Relaxed structures: amorphous B65N26Si9 at 2.456 g/cm³

A learned potential made each cell by melting and quenching, and DFT then relaxed it at 0 K.

A cell of the glass, at a fixed density (B64N26Si9), relaxed in r2SCAN+rVV10:
99
Lattice="9.6006 0 0 0 9.6006 0 0 0 9.6006" pbc="T T T"
B 1.087 4.672 0.123
N 5.121 1.436 0.431
N 9.25 8.895 0.393
Si 7.549 9.276 0.417
B 3.743 1.984 0.613
B 8.665 6.3 0.627
B 5.611 6.484 0.625
N 1.255 3.326 0.668
B 2.319 5.949 0.661
B 4.551 7.879 0.723
B 2.867 7.691 1.032
B 6.183 8.034 1.156
B 0.604 5.976 1.317
N 7.408 1.065 1.49
B 7.194 6.54 1.507
B 0.455 9.407 1.474
B 6.029 1.514 1.569
B 3.929 6.267 1.584
N 3.392 2.732 1.812
B 2.042 3.231 1.909
B 1.895 8.674 1.962
N 0.116 0.883 2.438
B 8.346 1.383 2.539
B 6.548 8.266 2.695
N 5.539 1.995 2.844
B 4.305 2.762 2.914
N 2.343 0.069 3.015
Si 0.425 7.446 2.952
Si 0.405 5.086 3.141
B 8.024 7.141 3.09
N 1.394 3.648 3.168
B 7.306 5.505 3.157
N 8.375 4.493 3.255
B 4.277 6.224 3.336
B 1.235 0.896 3.381
N 7.868 2.06 3.772
B 5.569 7.429 3.922
B 2.635 8.66 3.93
B 6.45 1.954 3.973
B 5.838 5.626 3.992
B 8.485 3.354 4.116
B 7.266 8.398 4.073
N 4.029 3.439 4.189
B 1.033 2.964 4.389
B 3.886 7.651 4.364
B 4.348 4.84 4.543
B 7.168 6.637 4.56
N 1.33 1.581 4.663
B 1.297 6.238 4.685
B 3.056 6.123 4.784
B 1.031 8.073 4.822
B 4.385 2.364 5.025
N 9.52 3.537 5.183
N 5.824 1.965 5.362
Si 8.792 8.714 5.384
N 3.657 1.245 5.469
B 2.274 1.091 5.641
Si 5.298 8.386 5.737
B 5.592 5.168 5.818
B 8.231 6.564 6.043
B 0.35 7.027 5.97
Si 0.023 4.986 6.106
B 3.615 7.203 6.055
B 4.897 0.74 6.194
B 3.9 5.436 6.232
B 6.592 6.888 6.319
B 6.611 2.77 6.356
N 6.339 4.136 6.552
Si 1.981 8.14 6.606
N 8.921 0.101 6.838
B 4.988 6.574 6.906
N 1.867 0.357 6.979
N 7.587 2.126 7.147
B 7.719 0.719 7.437
B 0.44 0.845 7.374
N 4.707 1.004 7.63
B 7.636 6.769 7.611
B 3.637 4.951 7.875
B 0.952 6.88 7.973
B 0.544 5.155 8.056
B 8.499 2.705 8.151
Si 3.212 0.415 8.266
N 0.259 1.996 8.277
Si 6.35 4.469 8.276
B 6.212 6.49 8.274
N 6.912 0.265 8.512
B 8.919 6.466 8.535
B 2.17 5.542 8.583
B 5.613 0.938 8.735
B 4.641 6.891 8.666
N 4.643 4.188 8.808
N 7.934 3.828 8.881
B 3.498 8.224 9.038
B 8.896 4.899 9.234
B 2.064 7.278 9.152
N 2.636 1.601 9.325
B 1.359 2.291 9.276
B 4.215 5.402 9.561
B 0.112 7.552 9.566

A cell of the glass, at a fixed density (B66N26Si9), relaxed in r2SCAN+rVV10:
101
Lattice="9.6531 0 0 0 9.6531 0 0 0 9.6531" pbc="T T T"
N 5.011 3.887 0.128
B 6.274 4.55 0.211
B 1.609 6.222 0.248
N 1.571 7.736 0.262
B 5.848 1.296 0.579
B 0.102 7.804 0.593
B 4.769 2.609 0.786
N 9.445 4.356 0.754
Si 5.053 9.006 0.905
B 6.857 6.053 1.021
B 7.544 1.297 1.088
N 1.446 1.295 1.181
B 8.301 3.686 1.352
B 2.898 1.124 1.487
N 1.856 5.432 1.496
N 3.435 9.437 1.523
N 7.09 4.468 1.566
N 8.475 2.317 1.745
N 3.632 2.412 1.657
B 0.946 4.393 1.711
N 9.447 8.025 2.023
B 2.554 8.298 1.979
B 6.528 0.395 2.101
B 2.988 5.77 2.313
Si 0.4 1.945 2.405
B 6.026 6.818 2.382
N 3.315 7.126 2.524
B 1.022 8.275 2.714
B 3.618 3.264 2.832
N 3.903 4.747 2.845
N 0.935 3.546 2.884
B 6.57 4.368 2.983
B 8.376 8.056 3.016
B 5.877 8.557 2.952
B 5.181 5.347 3.107
N 7.06 7.481 3.258
B 4.532 7.245 3.393
N 0.326 0.799 3.641
Si 6.999 1.686 3.684
N 7.193 3.457 3.909
N 3.565 2.529 4.107
B 8.68 0.351 4.213
B 0.9 4.2 4.199
N 0.875 8.089 4.207
N 0.443 5.588 4.349
B 5.204 9.275 4.406
B 8.921 8.277 4.645
B 0.915 9.531 4.646
Si 4.92 1.546 4.718
B 7.425 7.096 4.737
B 1.174 6.759 4.841
B 2.658 2.679 5.142
B 4.515 7.27 5.226
N 1.431 3.402 5.28
B 7.697 3.754 5.287
Si 8.556 5.581 5.28
B 7.98 1.133 5.553
B 5.468 8.65 5.913
N 0.901 0.25 6.019
B 6.112 7.036 5.993
B 9.096 9.518 6.004
N 1.826 6.651 6.129
B 3.714 8.728 6.301
B 7.562 2.377 6.403
B 5.433 2.561 6.412
B 4.789 5.854 6.496
B 3.257 6.975 6.488
N 2.775 2.162 6.589
B 1.487 3.072 6.666
B 6.694 3.704 6.849
B 4.943 4.145 6.791
Si 2.302 0.424 6.899
N 9.024 6.357 6.984
B 0.909 6.218 7.11
B 3.984 2.777 7.345
Si 8.331 8.17 7.302
B 6.345 8.159 7.353
B 4.905 9.173 7.492
B 5.818 6.569 7.79
B 3.513 8.081 7.934
B 4.107 6.486 8.049
B 7.651 2.704 8.094
B 0.948 3.511 8.148
Si 5.296 1.297 8.169
B 8.439 5.669 8.241
B 7.409 4.323 8.337
B 1.315 5.323 8.445
N 1.867 0.264 8.594
B 4.086 3.985 8.627
B 2.397 3.911 8.657
B 5.083 7.943 8.679
B 9.161 4.056 8.768
B 2.993 5.48 8.77
B 6.814 5.83 8.878
B 2.23 8.559 8.881
B 7.129 1.444 9.028
N 8.685 8.123 9.2
Si 8.615 0.258 9.339
B 0.933 0.823 9.577
B 9.558 5.632 9.613
B 8.152 6.7 9.632

A cell of the glass, at a fixed density (B64N26Si9), relaxed in r2SCAN+rVV10:
99
Lattice="9.6006 0 0 0 9.6006 0 0 0 9.6006" pbc="T T T"
N 4.356 3.9 0.088
B 4.365 6.671 0.134
B 6.027 8.224 0.148
B 1.108 0.325 0.199
N 2.125 2.798 0.24
B 7.502 4.351 0.315
N 7.62 1.803 0.397
B 0.716 2.313 0.398
N 8.583 5.299 0.361
B 7.083 0.51 0.479
B 2.512 8.7 0.62
N 5.726 6.913 0.707
B 1.591 7.083 0.706
B 9.127 9.026 0.726
N 5.792 9.56 0.981
Si 3.252 1.823 1.124
B 7.386 2.927 1.217
B 3.212 7.212 1.287
B 4.712 3.871 1.532
Si 0.188 5.514 1.57
B 0.49 0.874 1.714
B 2.097 0.263 1.797
B 6.023 6.241 1.979
B 0.429 2.5 2.154
N 5.676 4.804 2.175
N 4.111 2.774 2.301
Si 0.126 7.633 2.342
B 2.07 8.156 2.26
B 8.835 9.457 2.449
B 5.748 0.1 2.515
N 7.107 2.756 2.68
B 0.489 3.979 2.748
B 6.634 4.152 3.029
N 6.721 6.894 3.094
B 3.439 7.593 3.07
B 8.644 2.725 3.18
B 7.33 9.58 3.25
B 9.594 1.268 3.259
B 6.409 1.516 3.337
B 6.242 8.26 3.465
B 4.524 9.011 3.625
B 2.681 9.095 3.589
Si 4.137 1.765 3.793
N 3.442 6.415 3.908
N 7.467 4.771 3.989
B 1.15 4.473 4.15
B 7.566 6.189 4.078
B 2.668 5.26 4.334
B 8.752 1.739 4.587
B 7.284 0.966 4.74
B 7.164 8.848 4.839
B 5.733 1.73 5.045
B 1.978 0.057 5.099
B 0.753 1.361 5.147
Si 8.316 3.669 5.054
N 8.578 6.67 5.099
B 5.435 8.365 5.093
B 4.659 0.288 5.217
B 2.473 1.879 5.154
B 4.154 6.174 5.164
N 3.578 4.824 5.409
N 0.419 4.193 5.465
B 8.356 7.997 5.554
B 6.196 0.206 5.897
N 4.92 7.143 5.885
B 3.353 0.442 6.141
B 1.223 2.842 6.063
B 5.901 2.971 6.244
Si 0.108 5.811 6.221
B 0.689 0.039 6.361
N 7.182 3.652 6.356
Si 3.287 3.673 6.642
B 2.176 8.668 6.685
N 9.077 8.681 6.75
B 0.458 1.653 7.022
B 1.626 6.895 6.982
N 4.89 3.295 7.255
B 4.804 7.344 7.33
N 6.382 0.03 7.359
B 7.477 4.462 7.503
N 8.629 5.335 7.502
B 0.68 8.157 7.593
B 3.26 0.118 7.72
Si 7.989 0.07 7.799
N 8.803 1.603 7.799
B 2.747 5.952 7.875
N 2.547 4.485 7.995
B 1.596 0.186 8.05
B 5.538 8.641 8.055
N 4.025 6.553 8.319
B 5.318 3.842 8.563
N 6.686 4.302 8.702
B 9.128 5.818 8.733
B 0.897 6.784 8.657
B 8.867 2.073 9.14
B 2.928 3.76 9.202
B 0.837 8.348 9.363
N 7.882 9.034 9.44
Si 4.256 0.144 9.538

A cell of the glass, at a fixed density (B66N26Si9), relaxed in r2SCAN+rVV10:
101
Lattice="9.6531 0 0 0 9.6531 0 0 0 9.6531" pbc="T T T"
B 4.57 7.111 0
B 0.219 8.913 0
N 6.469 5.101 0.104
B 5.86 8.336 0.227
Si 1.933 0.308 0.294
B 7.543 2.493 0.335
B 5.074 2.699 0.4
B 0.318 3.111 0.507
B 2.719 3.648 0.55
B 9.213 6.184 0.487
B 8.645 7.904 0.583
N 6.28 1.964 0.861
B 1.145 6.141 0.932
N 8.769 2.545 1.114
N 4.01 3.254 1.157
N 1.534 3.151 1.26
Si 7.772 5.111 1.278
B 3.759 6.839 1.446
B 2.12 7.457 1.536
N 6.023 9.101 1.498
B 6.62 0.741 1.637
B 2.426 5.759 1.852
B 8.233 7.057 2.037
B 2.968 0.344 2.222
B 8.803 1.819 2.391
B 4.4 3.928 2.379
N 7.814 0.774 2.498
B 3.331 8.36 2.488
B 3.969 5.512 2.569
B 1.193 6.57 2.748
Si 6.345 7.822 2.711
Si 1.714 2.72 2.933
B 4.574 7.118 2.93
Si 8.515 8.876 2.921
N 2.985 1.493 3.06
B 7.718 5.771 3.171
B 1.789 8.138 3.158
N 0.173 2.042 3.392
B 9.296 6.564 3.361
N 4.791 3.161 3.52
B 2.403 5.46 3.655
B 4.258 1.794 3.756
B 0.532 8.909 3.916
N 1.987 4.072 4.072
B 4.239 6.015 4.209
B 3.515 7.752 4.229
B 5.642 3.829 4.452
B 7.154 8.138 4.546
B 6.829 6.206 4.572
N 4.921 0.963 4.727
B 9.005 7.676 4.81
N 5.453 5.35 4.926
B 8.823 5.902 4.902
N 2.914 6.383 4.871
Si 0.263 1.335 4.997
N 6.574 3.022 5.167
B 1.732 3.648 5.391
B 5.843 1.765 5.497
B 0.156 8.99 5.58
Si 4.316 9.021 5.576
N 1.565 2.242 5.708
B 7.676 6.998 5.826
B 7.976 8.684 5.874
B 9.522 4.804 6.026
B 7.233 3.79 6.255
B 5.308 5.203 6.447
N 8.65 3.852 6.627
N 1.377 4.672 6.594
Si 2.555 6.116 6.599
Si 8.625 0.71 6.847
B 2.47 1.945 6.816
N 5.761 1.497 6.938
N 3.631 2.87 6.901
B 1.129 8.993 6.945
B 2.809 9.146 6.908
N 6.367 4.564 7.091
B 5.402 7.991 7.066
N 4.094 5.44 7.273
B 7.244 7.635 7.399
B 6.741 0.689 7.491
B 4.815 2.359 7.492
B 2.086 7.696 7.69
B 2.033 0.687 7.831
B 8.733 3.486 8.041
B 3.8 4.002 8.002
B 4.753 6.705 8.036
B 1.423 4.09 8.107
B 0.326 0.229 8.244
B 0.473 7.995 8.196
B 6.303 8.926 8.235
B 6.381 4.062 8.536
B 4.617 8.421 8.608
B 3.049 8.935 8.608
N 7.542 3.133 8.716
N 5.045 3.258 8.657
B 8.781 7.122 8.662
N 0.297 3.538 8.755
N 2.622 4.097 8.842
B 7.325 7.817 9.092
B 6.067 6.395 9.416
B 1.724 7.952 9.492
